Relaxed structures: amorphous SiO2/HfO2 with an oxide layer of 50% Po and 50% Ra

Each slab has the added oxide between SiO2 below and HfO2 above. Learned potentials melted, quenched and relaxed it. DFT then relaxed only its middle, for up to 12 steps.

A slab (Hf24O108Po4Ra4Si24), relaxed in r2SCAN:
164
Lattice="10.5 0 0 0 10.5 0 0 0 30" pbc="T T F"
O 5.676 0.878 5.225
O 5.989 3.707 5.357
O 4.788 8.552 5.441
O 7.83 5.786 5.632
O 5.156 6.067 5.987
Si 5.198 10.013 6.044
Si 5.959 2.256 6.107
Si 6.423 5.077 6.133
O -0.001 6.681 6.08
O 2.629 6.923 6.119
Si 4.192 7.309 6.347
O 2.158 2.069 6.501
O 1.403 4.589 6.496
Si 8.938 6.659 6.487
O 8.448 8.192 6.48
O 8.978 0.225 6.715
O 7.445 2.252 6.73
O 3.774 10.405 6.713
Si 1.363 6.176 6.819
O 10.113 2.678 7.023
O 6.44 9.789 7.065
O 4.737 2.256 7.207
Si 1.163 3.161 7.183
Si 3.377 1.341 7.297
Si 8.837 1.728 7.327
Si 8.029 9.513 7.273
O 6.666 4.734 7.727
O 4.245 7.67 7.944
O 8.926 6.031 7.998
O 1.363 6.406 8.447
O 6.693 7.176 8.568
O 1.645 3.34 8.738
Si 7.486 5.762 8.681
O 2.813 1.052 8.794
O 8.643 1.626 8.935
O 8.263 9.516 8.883
Si 5.213 7.354 9.185
O 0.137 10.338 9.534
Si 9.038 0.192 9.674
Si 2.463 2.34 9.757
Si 0.816 6.364 9.968
O 4.672 6.122 10.113
O 5.104 8.69 10.127
O 7.688 5.435 10.222
O 10.28 5.168 10.323
O 2.489 9.117 10.321
O 3.765 3.116 10.395
O 0.22 7.83 10.364
Si 0.891 9.303 10.554
O 2.099 6.027 10.882
O 1.653 1.8 11.024
Si 8.919 4.845 11.141
O 8.657 0 11.212
Si 3.883 9 11.152
O 8.541 3.289 11.339
Si 3.605 6.189 11.362
Si 4.47 3.491 11.82
O 6.046 3.783 11.791
O 0.707 10.022 12.01
O 4.109 10.344 11.996
O 3.802 7.636 12.09
O 6.774 1.377 12.172
Si 1.025 1.095 12.341
Si 7.306 2.903 12.354
O 3.839 4.925 12.372
Si 7.669 0.062 12.51
O 8.886 5.596 12.569
O 6.726 9.268 12.681
Po 7.347 7.182 12.825
O 10.416 2.025 12.93
O 4.214 2.351 12.921
Si 3.813 0.822 13.244
O 0.444 7.443 13.275
O 2.191 0.931 13.498
O 8.484 0.286 13.888
O 7.767 3.115 13.873
O 5.966 6.21 13.893
Po 0.623 5.732 14.271
O 8.19 7.701 14.512
O 4.204 0.276 14.69
Hf 9.401 2.127 14.684
Po 10.119 8.826 14.825
Hf 4.501 5.801 15.161
O 2.504 6.112 15.239
O 10.196 3.861 15.427
O 1.702 8.979 15.419
O 0.389 0.814 15.561
Hf 2.392 0.514 15.808
O 10.427 6.85 15.829
Ra 6.494 9.996 15.944
O 4.903 4.308 16.253
O 4.61 7.388 16.301
O 8.466 1.699 16.402
O 2.857 2.327 16.397
O 9.162 9.332 16.65
Hf 2.753 7.93 16.787
Ra 7.662 4.208 17.019
O 5.694 1.445 17.388
Po 1.158 3.895 17.395
O 3.058 9.848 17.399
Hf 9.798 0.655 17.537
Hf 4.417 2.79 17.733
O 0.649 2.095 17.946
O 10.024 4.554 18.458
O 2.192 7.312 18.52
O 0.516 9.893 18.648
Ra 9.645 7.501 18.701
O 2.696 3.823 18.814
O 5.801 3.84 18.829
O 8.877 0.9 19.255
O 3.609 1.316 19.297
Hf 2.407 10.08 19.576
O 7.829 5.806 19.772
Ra 6.386 1.114 20.267
Hf 6.103 4.958 20.442
O 4.403 6.082 20.419
Hf 2.598 2.648 20.512
Hf 9.711 4.723 20.523
O 0.681 6.145 20.52
Hf 2.624 6.957 20.547
O 3.622 8.777 20.47
O 1.387 0.979 20.61
Hf 9.969 10.299 20.59
O 8.386 9.144 20.806
O 0.981 8.867 20.921
O 0.797 3.517 20.989
O 7.919 3.598 21.02
O 4.459 3.331 21.061
O 2.691 4.96 22.617
O 6.189 4.963 22.617
O 9.682 4.964 22.618
O 2.69 10.21 22.618
O 6.19 10.213 22.619
O 9.683 10.215 22.619
O 2.695 2.434 22.809
O 6.195 2.437 22.815
O 9.694 2.438 22.815
O 2.696 7.684 22.811
O 6.196 7.687 22.815
O 9.693 7.689 22.815
Hf 0.945 3.55 23.102
Hf 4.444 3.551 23.102
Hf 7.943 3.554 23.105
Hf 0.945 8.8 23.102
Hf 4.446 8.801 23.103
Hf 7.943 8.804 23.106
Hf 2.695 0.965 24.202
Hf 6.194 0.966 24.205
Hf 9.693 0.968 24.204
Hf 2.695 6.214 24.2
Hf 6.195 6.214 24.204
Hf 9.693 6.217 24.203
O 0.947 2.112 24.628
O 4.442 2.113 24.629
O 7.946 2.116 24.63
O 0.941 4.921 24.57
O 4.444 4.92 24.573
O 7.939 4.924 24.577
O 0.947 7.362 24.628
O 4.444 7.362 24.629
O 7.946 7.365 24.631
O 0.941 10.171 24.572
O 4.445 10.171 24.574
O 7.94 10.175 24.579

A slab (Hf24O108Po4Ra4Si24), relaxed in r2SCAN:
164
Lattice="10.5 0 0 0 10.5 0 0 0 30" pbc="T T F"
O 1.223 1.496 5.398
O 0.797 4.043 5.39
O 8.543 4.627 5.366
O 10.306 6.548 5.388
O 5.775 4.204 5.627
O 3.434 2.932 5.682
O 0.224 9.252 5.726
Si 10.056 5 5.871
Si 1.808 2.898 6.006
Si 1.114 0.074 6.179
Si 7.151 4.893 6.19
O 6.842 6.506 6.223
O 2.092 7.518 6.219
O 2.669 10.062 6.232
Si 0.482 7.724 6.271
O 4.549 8.046 6.528
Si 4.738 3.371 6.585
Si 3.081 8.616 6.866
Si 5.918 7.465 7.16
O 5.706 2.26 7.355
O 0.391 0.531 7.547
O 10.038 4.964 7.502
O 1.788 3.089 7.644
O 7.397 4.171 7.637
O 6.677 8.809 7.641
O 8.363 1.619 7.732
O 4.088 4.281 7.781
O 0.072 7.45 7.846
Si 7.131 2.637 8.122
Si 9.507 0.617 8.354
O 2.691 8.867 8.432
Si 2.647 4.184 8.516
O 1.87 5.605 8.506
Si 0.286 5.98 8.527
O 5.611 6.534 8.452
O 8.942 9.605 8.459
Si 7.537 9.067 8.987
O 6.852 2.431 9.706
O 9.928 1.105 9.847
Si 6.358 6.546 9.9
O 7.43 7.795 9.931
O 10.097 5.753 9.974
Si 2.661 8.951 10.021
O 7.149 10.326 9.961
O 2.563 3.784 10.07
O 7.405 5.354 10.184
O 3.592 1.5 10.412
O 4.178 9.46 10.408
O 1.541 10.05 10.382
Si 6.995 1.219 10.784
O 2.341 7.589 10.842
Si 0.401 0.521 11.045
Si 8.825 5.498 10.969
O 5.331 6.74 11.11
Si 2.679 2.608 11.165
Si 4.255 0.318 11.273
O 1.264 1.869 11.575
O 5.716 0.816 11.701
O 8.048 1.704 11.917
O 8.908 4.181 11.883
O 8.961 6.788 11.971
O 10.07 10.069 12.056
O 3.569 3.217 12.393
O 6.326 3.563 12.547
Po 0.994 7.546 12.461
O 3.42 0.081 12.629
Si 7.922 3.143 12.722
Si 5.232 6.913 12.733
Po 8.267 8.57 12.763
O 4.229 8.111 13.113
Si 4.858 3.819 13.213
O 4.709 5.477 13.283
O 1.474 5.947 13.425
O 6.662 7.317 13.392
Si 3.354 9.36 13.684
O 1.848 8.787 13.829
O 8.4 3.119 14.23
O 9.223 8.115 14.36
O 4.763 3.321 14.741
O 3.771 9.983 15.087
Ra 10.309 4.867 15.29
Po 3.798 5.275 15.929
O 4.689 7.084 16.173
Ra 7.069 2.698 16.555
Ra 7.257 7.333 16.718
Ra 3.156 1.894 16.773
Po 3.336 8.827 16.864
O 2.056 4.811 17
O 8.529 4.912 17.143
O 5.153 4.541 17.189
O 5.002 9.895 17.306
O 1.868 10.225 17.33
O 0.019 3.591 18.907
O 7.005 0.861 19.042
O 3.45 3.524 19.017
O 6.923 3.591 19.022
O 0.002 6.109 19.047
O 3.398 8.799 19.027
O 7.092 8.838 19.004
O 10.374 0.849 19.14
O 3.486 6.085 19.079
O 6.885 6.134 19.065
O 10.352 8.857 19.07
O 3.506 0.831 19.181
Hf 8.77 4.807 19.184
Hf 1.717 4.801 19.277
Hf 5.191 4.778 19.374
Hf 1.577 10.068 19.411
Hf 5.277 10.061 19.392
Hf 8.723 10.037 19.587
Hf 3.453 2.225 20.635
Hf 6.965 2.239 20.6
Hf 10.468 2.279 20.576
Hf 3.438 7.404 20.61
Hf 6.972 7.423 20.619
Hf 10.449 7.419 20.595
O 8.73 3.347 20.719
O 5.203 3.349 20.847
O 1.702 3.379 20.796
O 1.69 8.574 20.817
O 5.213 8.569 20.755
O 1.682 0.842 21.045
O 5.272 0.819 21.049
O 1.718 6.05 21.014
O 8.702 6.066 20.973
O 8.699 8.6 20.98
O 8.668 0.838 21.107
O 5.206 6.056 21.055
O 3.455 1.958 22.726
O 6.96 1.959 22.726
O 10.449 1.962 22.731
O 3.464 7.213 22.731
O 6.959 7.212 22.735
O 10.458 7.214 22.74
O 3.459 4.685 22.917
O 6.958 4.684 22.926
O 10.456 4.688 22.929
O 3.455 9.933 22.925
O 6.958 9.931 22.927
O 10.454 9.934 22.932
Hf 5.207 0.547 23.208
Hf 1.705 0.551 23.214
Hf 8.705 0.551 23.215
Hf 1.709 5.804 23.215
Hf 5.209 5.802 23.214
Hf 8.706 5.803 23.221
Hf 3.457 3.216 24.308
Hf 6.956 3.211 24.312
Hf 10.455 3.215 24.316
Hf 3.458 8.464 24.318
Hf 6.956 8.464 24.322
Hf 10.456 8.467 24.325
O 1.704 1.923 24.682
O 5.207 1.919 24.677
O 8.702 1.92 24.689
O 1.71 4.364 24.737
O 5.204 4.361 24.738
O 8.704 4.362 24.745
O 1.715 7.172 24.69
O 5.208 7.169 24.691
O 8.706 7.171 24.697
O 1.706 9.615 24.745
O 5.206 9.613 24.741
O 8.704 9.615 24.75

A slab (Hf24O108Po4Ra4Si24), relaxed in r2SCAN:
164
Lattice="10.5 0 0 0 10.5 0 0 0 30" pbc="T T F"
O 5.078 5.465 5.307
O 4.267 8.167 5.253
O 4.216 2.88 5.381
O 3.462 0.288 5.496
O 9.48 2.924 5.693
O 6.843 3.628 5.745
O 1.594 2.156 5.775
Si 5.203 6.975 5.932
O 1.657 8.867 5.892
Si 5.261 3.991 6.006
O 6.788 7.422 6.035
Si 3.259 9.254 6.003
O 10.28 0.239 6.128
Si 3.172 1.799 6.052
O 8.656 5.58 6.216
Si 0.085 1.847 6.324
Si 8.335 3.964 6.32
O 9.494 8.159 6.264
Si 0.212 9.227 6.615
Si 8.275 7.118 6.696
O 4.516 6.729 7.372
O 4.916 3.97 7.619
O 3.715 9.208 7.574
O 3.427 1.845 7.663
O 0.013 2.103 7.926
O 8.313 3.641 7.901
O 0.502 9.185 8.234
O 8.092 7.309 8.316
Si 3.869 7.798 8.371
Si 4.4 2.756 8.592
Si 9.313 2.744 8.794
O 2.362 7.375 8.799
O 5.733 1.923 8.987
Si 1.094 8.22 9.366
O 8.321 1.657 9.482
O 3.635 3.628 9.703
O 10.36 7.242 9.827
Si 8.72 7.458 9.803
O 4.599 7.933 9.793
O 9.972 3.632 9.983
Si 6.868 1.629 10.204
O 8.519 8.972 10.294
O 2.804 1.381 10.377
O 1.676 9.322 10.419
O 7.771 6.503 10.74
Si 2.977 2.891 10.966
Si 2.533 10.487 11.138
O 6.999 0.282 11.16
O 6.624 2.791 11.306
Si 4.281 8.269 11.351
O 1.64 3.591 11.467
Si 0.017 3.827 11.498
O 4.003 9.867 11.485
Si 8.257 9.826 11.636
O 5.689 5.103 11.81
Si 6.62 6.428 11.883
O 5.655 7.738 12.008
O 9.605 0.099 12.087
O 10.244 5.335 12.122
O 4.079 2.994 12.152
O 3.044 7.592 12.181
Si 5.626 3.537 12.329
O 1.684 0.497 12.409
O 9.867 2.938 12.671
O 8.029 8.819 12.899
Si 0.351 10.323 13.098
O 0.709 8.731 13.152
O 7.314 6.374 13.336
Si 2.129 8.042 13.559
O 5.892 3.409 13.905
Po 9.393 4.769 13.922
Po 3.613 5.546 14.145
Si 8.086 7.65 14.066
O 1.865 6.586 14.236
O 0.274 0.548 14.534
O 9.426 6.88 14.549
O 3.005 8.991 14.491
Po 1.607 2.275 14.581
O 3.446 1.229 14.817
Po 5.239 9.158 14.93
O 0.41 4.268 15.04
O 3.324 3.834 15.24
O 4.809 6.688 15.176
O 6.092 0.62 15.322
O 7.256 8.263 15.298
Hf 4.973 2.265 15.439
O 1.53 2.212 16.524
O 4.98 9.086 16.838
O 2.478 5.695 17.088
Ra 2.378 10.149 17.215
O 4.697 2.765 17.327
Ra 7.823 10.014 17.364
Hf 2.528 3.862 17.479
O 0.13 9.274 17.887
Ra 10.401 6.345 18.111
Ra 4.911 6.428 18.107
O 0.891 3.859 18.556
O 6.233 0.89 19.299
O 3.475 4.134 19.284
O 3.491 8.413 19.333
O 8.953 1.023 19.409
O 8.914 4.214 19.358
O 8.912 8.293 19.434
O 3.696 0.953 19.466
O 0.997 1.052 19.465
O 6.128 4.471 19.548
O 6.249 8.232 19.477
Hf 5.056 2.724 19.675
Hf 10.241 9.864 19.718
Hf 10.24 2.722 19.768
Hf 5.001 9.789 19.945
O 1.382 6.272 20.436
Hf 7.645 4.374 20.857
Hf 7.663 8.163 20.943
Hf 7.572 1.004 21.009
Hf 2.368 1.058 20.978
Hf 2.448 4.61 20.974
Hf 2.507 7.878 20.979
O 1.258 9.5 20.956
O 6.418 2.638 21.198
O 1.212 2.954 21.152
O 8.265 6.258 21.332
O 3.754 2.73 21.403
O 6.402 9.857 21.403
O 8.964 2.709 21.462
O 3.722 6.22 21.491
O 3.715 9.808 21.517
O 8.957 9.816 21.473
O 2.519 1.013 23.118
O 7.769 1.01 23.118
O 2.519 4.511 23.12
O 7.766 4.512 23.12
O 2.519 8.012 23.117
O 7.769 8.008 23.117
O 5.046 1.012 23.319
O 10.299 1.009 23.318
O 5.046 4.515 23.318
O 10.296 4.506 23.319
O 5.048 8.012 23.316
O 10.297 8.009 23.316
Hf 3.936 2.763 23.602
Hf 9.186 2.757 23.604
Hf 3.935 6.264 23.603
Hf 9.186 6.258 23.602
Hf 3.936 9.761 23.603
Hf 9.187 9.76 23.602
Hf 1.275 1.007 24.706
Hf 6.521 1.01 24.705
Hf 1.272 4.506 24.705
Hf 6.521 4.512 24.706
Hf 1.271 8.008 24.704
Hf 6.524 8.01 24.704
O 0.129 2.757 25.13
O 2.57 2.759 25.076
O 5.376 2.764 25.131
O 7.817 2.76 25.075
O 0.129 6.258 25.128
O 2.57 6.262 25.076
O 5.379 6.264 25.13
O 7.821 6.263 25.077
O 0.129 9.758 25.129
O 2.57 9.759 25.076
O 5.378 9.76 25.13
O 7.819 9.763 25.074

A slab (Hf24O108Po4Ra4Si24), relaxed in r2SCAN:
164
Lattice="10.5 0 0 0 10.5 0 0 0 30" pbc="T T F"
O 6.141 0.869 5.31
O 4.824 8.987 5.431
O 6.362 3.542 5.537
O 5.346 5.989 5.488
O 8.602 1.873 5.597
O 3.577 0.885 5.93
Si 7.016 2.098 5.937
Si 4.957 0.007 6.038
O 0.947 1.643 6.071
O 10.083 3.88 6.06
O 9.335 6.486 6.121
Si 5.143 7.518 6.098
O 1.465 5.712 6.164
Si 9.977 2.309 6.406
Si 5.979 4.816 6.466
Si 10.425 5.354 6.616
O 6.708 7.78 6.578
O 1.809 9.721 6.723
Si 2.174 0.802 6.751
Si 7.979 6.825 6.996
O 3.753 7.246 6.961
O 7.331 5.355 7.186
Si 2.366 6.455 7.315
O 6.782 2.084 7.55
O 5.356 10.391 7.636
O 5.014 4.557 7.747
O 1.222 7.476 7.86
O 9.706 1.882 7.952
Si 1.21 9.049 8.07
O 10.347 5.186 8.232
O 2.41 1.189 8.347
O 8.545 7.534 8.316
O 10.334 9.829 8.345
Si 6.513 0.741 8.407
O 2.702 5.34 8.442
O 7.905 10.429 8.425
Si 9.359 0.531 8.787
Si 4.13 4.897 9.063
O 2.021 9.434 9.429
Si 2.326 0.532 9.819
Si 10.122 4.899 9.839
O 6.075 1.138 9.883
Si 8.744 7.352 9.931
O 4.392 3.591 10.01
O 4.557 6.136 10.056
O 10.071 3.343 10.164
O 8.778 5.743 10.222
O 9.384 0.859 10.355
O 10.139 7.992 10.442
O 3.694 0.296 10.544
O 1.341 1.399 10.73
O 7.529 8.055 10.745
O 0.812 5.446 10.835
Po 1.634 7.361 10.787
Si 5.143 0.645 11.104
Si 10.332 1.998 11.05
Si 5.322 3.393 11.416
O 6.898 3.559 11.487
O 5.682 9.74 11.624
Si 4.461 6.09 11.71
O 4.899 1.94 12.039
Si 6.563 8.45 11.978
O 2.972 6.449 12.172
O 4.655 4.601 12.308
O 5.564 7.139 12.259
O 1.611 8.682 12.316
O 10.074 2.256 12.588
O 7.458 1.272 13.31
O 7.136 8.632 13.447
Po 8.016 3.234 13.474
Si 2.229 8.55 13.854
Ra 2.051 4.304 13.957
O 3.807 8.408 14.209
O 1.685 10.004 14.419
Po 8.927 0.406 14.527
Po 9.656 7.021 14.505
O 6.37 3.654 14.624
O 1.414 7.324 14.575
O 9.992 5.108 14.664
Hf 5.697 7.589 14.72
O 4.827 5.805 14.964
O 8.893 2.277 15.244
O 7.617 6.854 15.254
O 1.567 2.12 15.409
Si 5.33 4.381 15.644
Si 1.56 0.53 15.679
O 4.039 3.399 15.826
O 7.893 10.054 15.981
O 0.113 0.103 16.377
O 9.805 7.557 16.428
O 5.838 8.338 16.514
O 2.807 0.36 16.694
Hf 7.89 8.16 16.96
O 6.016 4.728 17.059
Hf 2.756 2.503 17.206
Ra 2.746 8.227 17.167
O 2.209 4.371 17.67
Ra 9.85 4.786 17.825
Ra 6.122 0.45 18.005
Hf 10.051 0.319 18.361
O 1.026 1.847 18.442
O 4.149 2.06 18.515
O 7.705 6.841 18.504
O 8.487 1.577 18.603
O 8.497 9.262 18.598
O 4.451 6.737 18.774
Hf 6.212 5.417 18.913
O 1.361 6.631 18.878
Hf 2.916 5.336 19.32
O 0.577 9.465 19.268
O 7.562 4.119 19.388
O 3.051 8.94 19.845
O 4.775 4.417 19.852
O 6.209 9.115 20.113
O 10.016 3.677 20.229
Hf 7.928 7.967 20.261
Hf 1.031 2.387 20.441
Hf 8.275 2.559 20.35
Hf 1.193 7.953 20.362
Hf 4.6 7.982 20.441
Hf 4.362 2.55 20.453
O 2.479 3.791 20.459
O 6.27 1.738 20.736
O 6.413 6.6 20.803
O 9.77 7.202 20.766
O 9.865 1.163 20.865
O 2.816 1.318 20.952
O 2.865 6.617 20.971
O 1.068 2.589 22.541
O 4.562 2.592 22.539
O 8.07 2.589 22.538
O 1.067 7.838 22.536
O 4.562 7.841 22.536
O 8.07 7.839 22.533
O 1.071 0.062 22.73
O 4.57 0.066 22.73
O 8.071 0.064 22.732
O 1.073 5.311 22.732
O 4.57 5.315 22.731
O 8.072 5.313 22.725
Hf 2.82 1.183 23.023
Hf 6.321 1.181 23.022
Hf 9.822 1.181 23.023
Hf 2.82 6.432 23.022
Hf 6.322 6.431 23.017
Hf 9.823 6.43 23.018
Hf 1.071 3.845 24.125
Hf 4.57 3.848 24.122
Hf 8.072 3.847 24.118
Hf 1.07 9.094 24.12
Hf 4.569 9.098 24.12
Hf 8.071 9.093 24.119
O 2.819 2.556 24.495
O 6.32 2.556 24.49
O 9.821 2.553 24.494
O 6.324 4.997 24.546
O 9.82 4.996 24.547
O 2.818 7.805 24.491
O 6.32 7.805 24.485
O 9.82 7.802 24.488
O 2.821 10.247 24.549
O 6.32 10.245 24.548
O 2.823 4.998 24.552
O 9.821 10.244 24.55

A slab (Hf24O108Po4Ra4Si24), relaxed in r2SCAN:
164
Lattice="10.5 0 0 0 10.5 0 0 0 30" pbc="T T F"
O 1.266 4.502 5.351
O 9.204 5.132 5.528
O 0.423 7.21 5.459
O 2.024 1.841 5.676
O 6.231 4.824 5.715
O 1.295 9.807 5.744
O 7.524 7.031 5.784
Si 0.225 5.643 5.915
O 9.134 9.117 5.899
O 6.347 9.361 5.865
O 3.734 3.728 6.06
Si 7.704 5.474 6.122
Si 2.143 3.384 6.18
Si 0.193 8.676 6.184
Si 7.675 8.526 6.346
O 3.873 10.435 6.268
Si 2.305 0.413 6.41
Si 4.957 4.532 6.744
Si 5.14 9.681 6.941
O 4.251 5.845 7.382
O 0.579 5.734 7.509
O 1.551 3.405 7.721
O 7.866 5.01 7.671
O 4.654 8.32 7.68
O 0.396 8.59 7.776
O 2.048 0.667 7.993
O 5.615 3.677 7.961
O 7.579 8.41 7.971
O 5.914 10.472 8.142
O 7.849 2.363 8.41
Si 7.139 3.821 8.49
Si 4.088 7.032 8.47
Si 1.022 4.642 8.633
O 2.556 7.418 8.82
Si 7.001 9.549 8.966
Si 1.189 8.236 9.124
O 8.143 0.036 9.501
Si 1.983 0.429 9.595
O 2.332 4.907 9.626
O 10.355 4.493 9.758
O 4.548 6.275 9.85
Si 7.922 1.583 9.875
O 1.038 9.662 9.861
O 7.167 4.478 9.96
O 0.29 7.274 10.033
O 1.311 1.746 10.235
O 6.38 8.777 10.22
Si 3.681 5.031 10.532
O 3.293 10.368 10.461
O 4.461 3.594 10.57
O 6.554 1.873 10.713
O 9.191 1.929 10.81
Si 0.176 1.894 11.43
Si 10.325 4.744 11.389
Si 7.262 5.103 11.45
Si 5.539 2.857 11.58
O 6.657 6.579 11.631
Si 0.587 7.475 11.609
Si 6.205 8.137 11.703
O 8.827 5.095 11.849
O 2.06 8.205 11.795
Si 3.285 9.327 11.763
O 4.576 8.363 11.905
O 0.398 3.391 12.063
O 3.464 5.308 12.128
O 0.755 5.913 12.072
O 6.416 4.026 12.315
O 9.877 8.159 12.318
O 0.624 0.895 12.596
O 4.823 1.967 12.704
O 7.028 8.88 12.863
O 3.217 10.215 13.111
Po 2.621 1.681 13.174
Po 3.033 6.45 13.762
Hf 9.018 8.722 13.996
O 8.515 0.136 14.153
Po 6.548 0.394 14.194
O 4.892 6.754 14.314
O 7.138 2.231 14.877
O 0.224 8.887 14.992
O 2.414 1.635 15.076
O 2.984 5.015 15.156
O 7.266 5.024 15.23
O 8.196 7.596 15.362
Si 7.032 3.503 15.847
Hf 5.307 5.689 16.009
O 6.236 9.964 15.951
O 5.475 3.692 16.333
O 0.05 5.247 16.339
Ra 0.006 2.196 16.506
Hf 8.669 5.742 16.762
O 8.216 3.534 16.941
O 1.908 7.518 16.854
Po 0.392 8.971 17.03
Hf 1.941 5.384 17.051
Hf 7.497 8.752 17.053
O 8.92 10.134 17.089
O 6.608 6.685 17.194
O 4.006 6.253 17.37
Ra 3.821 1.591 17.476
O 9.409 7.616 17.585
O 1.88 3.609 17.875
O 1.338 0.653 18.321
O 3.903 9.517 18.539
O 8.305 5.543 18.731
Hf 3.156 7.693 18.703
O 6.855 8.69 18.922
O 2.005 5.868 19.06
O 5.381 4.561 19.306
Hf 6.214 6.302 19.314
Ra 8.495 1.097 19.432
O 1.438 8.535 19.444
O 5.455 1.317 19.49
O 10.219 3.229 19.618
Hf 1.516 4.128 19.98
O 4.694 7.483 20.013
Hf 1.762 10.38 20.081
Hf 5.311 9.775 20.247
O 3.222 3.174 20.384
Hf 8.773 4.426 20.409
Ra 9.383 8.018 20.446
Hf 5.278 3.006 20.556
O 7.315 3.096 20.593
O 0.042 0.175 20.909
O 0.022 5.44 20.932
O 7.247 5.919 20.95
O 3.578 0.124 20.961
O 6.987 10.413 21.028
O 1.8 4.163 22.562
O 5.304 4.155 22.565
O 8.8 4.159 22.562
O 1.795 9.409 22.562
O 5.301 9.406 22.567
O 8.792 9.409 22.565
O 1.798 6.686 22.748
O 1.8 1.434 22.764
O 5.301 1.431 22.77
O 8.798 1.434 22.766
O 5.297 6.68 22.756
O 8.796 6.683 22.752
Hf 0.047 5.569 23.04
Hf 3.546 5.567 23.046
Hf 7.048 5.564 23.046
Hf 0.047 0.319 23.051
Hf 3.548 0.319 23.058
Hf 7.049 0.317 23.059
Hf 1.801 2.905 24.148
Hf 1.797 8.15 24.141
Hf 5.298 8.147 24.146
Hf 8.796 8.148 24.144
Hf 5.302 2.902 24.152
Hf 8.802 2.905 24.15
O 0.049 4.194 24.513
O 3.548 4.193 24.518
O 7.052 4.192 24.52
O 0.043 9.439 24.516
O 3.543 9.438 24.52
O 7.046 9.436 24.526
O 0.051 1.754 24.579
O 3.55 1.753 24.584
O 7.052 1.751 24.587
O 0.048 6.998 24.568
O 3.545 6.998 24.572
O 7.047 6.996 24.572

A slab (Hf24O108Po4Ra4Si24), relaxed in r2SCAN:
164
Lattice="10.5 0 0 0 10.5 0 0 0 30" pbc="T T F"
O 4.432 2.27 5.293
O 1.666 3.479 5.41
O 6.175 0.134 5.578
O 9.395 3.806 5.637
O 7.003 2.709 5.71
Si 5.783 1.675 6.02
Si 3.135 2.977 6.026
O 8.606 9.774 5.961
O 6.801 7.912 6.235
O 7.207 5.324 6.253
O 0.163 8.031 6.284
Si 0.353 3.848 6.361
Si 7.929 3.869 6.363
Si 7.053 9.508 6.404
O 0.58 0.2 6.518
O 3.737 4.37 6.591
O 2.503 6.864 6.737
Si 10.016 9.482 6.701
O 2.725 1.775 7.031
O 0.433 5.36 6.978
Si 6.63 6.561 7.14
Si 0.928 6.899 7.191
Si 3.577 5.791 7.337
O 5.041 6.431 7.428
Si 1.262 1.297 7.521
O 0.365 2.667 7.508
O 5.627 1.62 7.654
O 8.175 3.65 7.95
O 6.676 9.743 7.977
O 9.646 9.429 8.269
O 7.392 6.573 8.584
Si 6.426 0.661 8.712
O 0.65 7.372 8.746
O 2.892 5.455 8.768
O 1.536 0.612 8.949
O 7.923 1.244 8.975
Si 7.968 2.842 9.329
Si 10.193 8.475 9.454
O 5.585 0.137 9.946
O 4.032 3.522 9.997
O 6.524 2.932 10.107
Si 7.591 6.969 10.143
Si 3.189 4.895 10.25
O 9.159 3.385 10.278
O 8.918 7.91 10.27
Si 1.599 0.067 10.467
O 0.546 9.327 10.546
O 3.099 10.017 10.774
O 1.779 4.517 10.921
O 7.842 5.591 10.907
O 6.351 7.702 10.904
Si 5.162 2.972 11.001
Si 4.566 0.08 11.165
O 4.012 5.846 11.271
Si 8.867 4.481 11.46
O 1.248 1.064 11.678
O 4.553 1.597 11.661
O 10.133 5.252 12.081
O 5.394 3.817 12.323
O 5.154 9.613 12.316
Si 1.157 4.774 12.403
Si 5.965 8.183 12.422
O 8.111 3.605 12.543
Po 8.735 10.046 13.028
Si 0.873 1.716 13.146
O 1.068 3.299 13.075
Po 4.354 5.31 13.328
O 2.027 5.807 13.273
O 4.929 7.308 13.324
O 7.314 8.418 13.264
O 9.801 1.369 13.41
O 10.161 8.814 13.531
Si 7.433 3.705 13.986
O 6.452 4.971 14.234
Ra 2.202 8.75 14.214
O 1.685 1.06 14.377
O 7.054 2.193 14.452
O 8.732 4.017 15.059
O 8.393 10.063 15.076
O 2.232 3.526 15.677
Po 8.951 8.074 15.666
Po 9.02 2.119 15.828
O 4.149 5.405 16.12
O 3.306 10.4 16.138
Ra 5.838 0.561 16.209
Hf 2.27 1.573 16.37
O 0.133 8.312 16.622
Si 3.31 4.162 16.688
Ra 6.82 5.241 16.819
O 4.111 2.641 16.927
O 0.332 2.128 16.994
O 7.411 8.17 17.021
O 7.551 2.489 17.154
Ra 3.832 8.026 17.845
O 2.848 4.303 18.271
O 1.766 9.47 18.62
O 2.262 1.633 18.703
O 9.175 3.856 18.834
O 9.218 6.58 18.814
O 1.912 6.712 18.759
O 5.715 1.325 18.884
O 5.796 3.916 18.878
O 5.956 6.706 18.866
O 9.218 9.15 18.916
O 9.158 1.352 18.992
Hf 0.308 2.583 19.077
Hf 4.081 2.748 19.159
Hf 7.64 7.833 19.162
Hf 0.437 8.052 19.15
Hf 7.491 2.691 19.297
O 4.012 9.534 20.072
Hf 2.189 0.037 20.259
O 0.695 4.18 20.276
Hf 2.313 5.512 20.309
O 7.191 9.439 20.295
Hf 9.314 5.275 20.381
Hf 5.679 5.397 20.422
Hf 9.194 10.487 20.435
Hf 5.579 0.118 20.499
O 3.932 4.17 20.57
O 7.505 4.221 20.666
O 0.48 9.395 20.749
O 0.486 1.43 20.764
O 3.921 1.491 20.841
O 3.986 6.658 20.849
O 7.462 1.426 20.909
O 0.443 6.696 20.858
O 7.578 6.728 20.885
O 2.224 0.295 22.519
O 5.725 0.299 22.519
O 9.231 0.295 22.52
O 2.223 5.545 22.52
O 5.721 5.547 22.518
O 9.231 5.546 22.52
O 2.223 2.823 22.715
O 5.72 2.826 22.712
O 9.221 2.823 22.717
O 2.22 8.073 22.719
O 5.719 8.075 22.716
O 9.217 8.072 22.718
Hf 0.472 1.71 23.003
Hf 3.971 1.712 23.003
Hf 7.469 1.713 23.004
Hf 0.469 6.96 23.006
Hf 3.969 6.962 23.005
Hf 7.468 6.962 23.006
Hf 2.223 4.296 24.104
Hf 5.72 4.297 24.103
Hf 9.224 4.297 24.104
Hf 2.221 9.547 24.105
Hf 5.72 9.548 24.104
Hf 9.221 9.546 24.105
O 0.472 0.34 24.477
O 3.97 0.342 24.476
O 7.472 0.342 24.474
O 0.472 3.151 24.527
O 3.973 3.151 24.529
O 7.469 3.152 24.528
O 0.473 5.591 24.479
O 3.97 5.593 24.477
O 7.472 5.591 24.475
O 0.468 8.4 24.529
O 3.971 8.402 24.53
O 7.466 8.401 24.532
